Tetragonal CuGa2PS2 from first principles

CuGa2PS2 was built from CuGa2AsS2 (I-4m2; itself a constructed crystal) by replacing As by P.

r2SCAN: meta-GGA DFT (VASP), gave the structure
HSE06: hybrid DFT (VASP), at the r2SCAN geometry
PBEsol: plane-wave DFT (VASP), relaxed for itself
PET-MAD-S 1.6: machine-learned potential, relaxed for itself

Computing times, on virtual CPUs of a shared Intel Xeon server
Method | k-points | One run
r2SCAN (VASP) | 7×7×7 | not given
PBEsol (VASP) | 7×7×7 | not given
SCAN (GPAW) | 7×7×7 | 7.5 min on 2 CPUs
r2SCANh (VASP) | 4×4×4 | not given
HSE06 (VASP) | 4×4×4 | not given
PET-MAD-S 1.6 | n/a | under 1 s on 1 CPU
One run is the wall time to compute the 6-atom cell from scratch, at fixed geometry with those k-points, plus any analysis of its bands, orbitals and charges, which differs between methods.

The formation energy's elemental references include orthorhombic P and the S8 molecule.

The crystal is tetragonal (I-4m2). Its primitive cell in POSCAR format:
CuGa2PS2
1.0
0 -3.7789 0
-3.7789 0 0
1.8895 -1.8895 -8.0541
S Cu Ga P
2 1 2 1
Direct
0.5807 0.9193 0.8385
0.9193 0.5807 0.1615
0 0 0
0.3351 0.6649 0.3297
0.6649 0.3351 0.6703
0.25 0.25 0.5

Ga has 2 P at 2.33 and 2 S at 2.33 Å; Cu has 4 S at 2.29 Å.

Property | r2SCAN | HSE06 | PBEsol | PET-MAD-S 1.6
Band gap (eV) | 0.78 | 1.64 | 0.44 | n/a
Formation energy (eV/atom) | −0.636 | n/a | −0.528 | −0.650
Volume per atom (Å³) | 19.17 | n/a | 18.92 | 19.22
Bulk modulus (GPa) | n/a | n/a | 86 | 77
Harmonic-mean electron mass (m_e) | 0.176 | n/a | 0.119 | n/a
Harmonic-mean hole mass (m_e) | 0.41 | n/a | 0.28 | n/a
Shear modulus (GPa) | n/a | n/a | 41 | 38
Debye temperature from elasticity (K) | n/a | n/a | 383 | 368

In r2SCAN the gap is direct; the valence edge is mainly Cu d and S p; the conduction edge is mainly Ga s and S s.

At 0 K, PBEsol finds no imaginary vibration at the zone centre.